Relaxed point defects in V2O5 (Pnma)

Each is one defect in a periodic cell, named by the atoms that it adds and removes. Nearby atoms may have rearranged, and its site needn't be the most stable one. Unless it was free, the lattice is the bulk crystal's, which may come from another functional.

One interstitial He atom (HeO60V24), relaxed in r2SCAN with the lattice free:
85
Lattice="-10.0339 0 0.0048 -10.0291 0 -10.2104 -20.0678 -10.6785 0.0096" pbc="T T T"
V -18.781 -4.463 -10.181
V -18.781 -0.876 -10.181
V -28.839 -8.009 -10.111
O -19.288 -2.67 -9.998
O -29.376 -9.789 -9.895
O -29.376 -6.229 -9.895
O -35.796 -9.778 -9.82
O -25.762 -6.239 -9.824
O -15.653 -2.67 -9.714
V -25.826 -8.009 -9.191
V -25.828 -4.475 -9.167
V -15.794 -0.864 -9.172
O -32.125 -9.84 -8.999
O -22.092 -6.177 -9.004
O -21.937 -2.67 -9.031
O -27.566 -8.009 -8.857
O -17.54 -4.448 -8.895
O -17.54 -0.891 -8.895
O -25.107 -8.009 -7.793
He -13.761 -2.67 -7.783
O -25.171 -4.574 -7.745
O -15.137 -0.765 -7.749
O -30.138 -8.009 -7.546
O -20.104 -4.439 -7.528
O -10.07 -0.9 -7.533
O -22.548 -8.009 -6.439
O -22.554 -4.451 -6.413
O -12.52 -0.888 -6.418
O -27.159 -9.787 -6.305
O -27.159 -6.23 -6.305
O -17.088 -2.67 -6.322
V -30.836 -8.009 -6.137
V -20.805 -4.449 -6.123
V -10.771 -0.89 -6.128
O -30.753 -9.786 -5.517
O -20.719 -6.232 -5.521
O -10.695 -2.67 -5.507
O -24.379 -9.786 -5.411
O -24.379 -6.231 -5.411
O -14.339 -2.67 -5.378
V -23.83 -8.009 -5.19
V -13.799 -4.456 -5.168
V -13.799 -0.883 -5.168
V -26.35 -9.787 -4.961
V -26.35 -6.231 -4.961
V -16.309 -2.67 -4.962
O -29.453 -8.009 -4.698
O -25.804 -8.009 -4.734
O -19.437 -4.45 -4.674
O -15.771 -4.452 -4.727
O -15.771 -0.888 -4.727
O -9.403 -0.889 -4.679
V -29.389 -9.782 -4.065
V -19.355 -6.236 -4.07
V -9.331 -2.67 -4.065
O -23.012 -8.009 -3.853
O -12.98 -4.467 -3.831
O -12.98 -0.872 -3.831
O -27.652 -9.783 -3.733
O -17.618 -6.234 -3.738
O -17.626 -2.67 -3.748
O -30.11 -9.762 -2.667
O -20.076 -6.256 -2.672
O -10.046 -2.67 -2.659
O -25.087 -9.799 -2.437
O -15.053 -6.219 -2.442
O -15.089 -2.67 -2.386
O -22.635 -9.788 -1.353
O -22.635 -6.23 -1.353
O -12.615 -2.67 -1.356
O -17.934 -4.506 -1.282
O -7.9 -0.833 -1.287
O -17.984 -8.009 -1.234
V -24.376 -9.789 -1.034
V -14.342 -6.228 -1.038
V -14.344 -2.67 -0.999
O -10.703 -4.458 -0.45
O -10.703 -0.881 -0.45
O -24.446 -8.009 -0.42
O -20.785 -8.009 -0.351
O -14.412 -4.456 -0.393
O -4.378 -0.883 -0.398
V -11.224 -2.67 -0.224
V -21.314 -9.796 -0.147
V -21.314 -6.222 -0.147
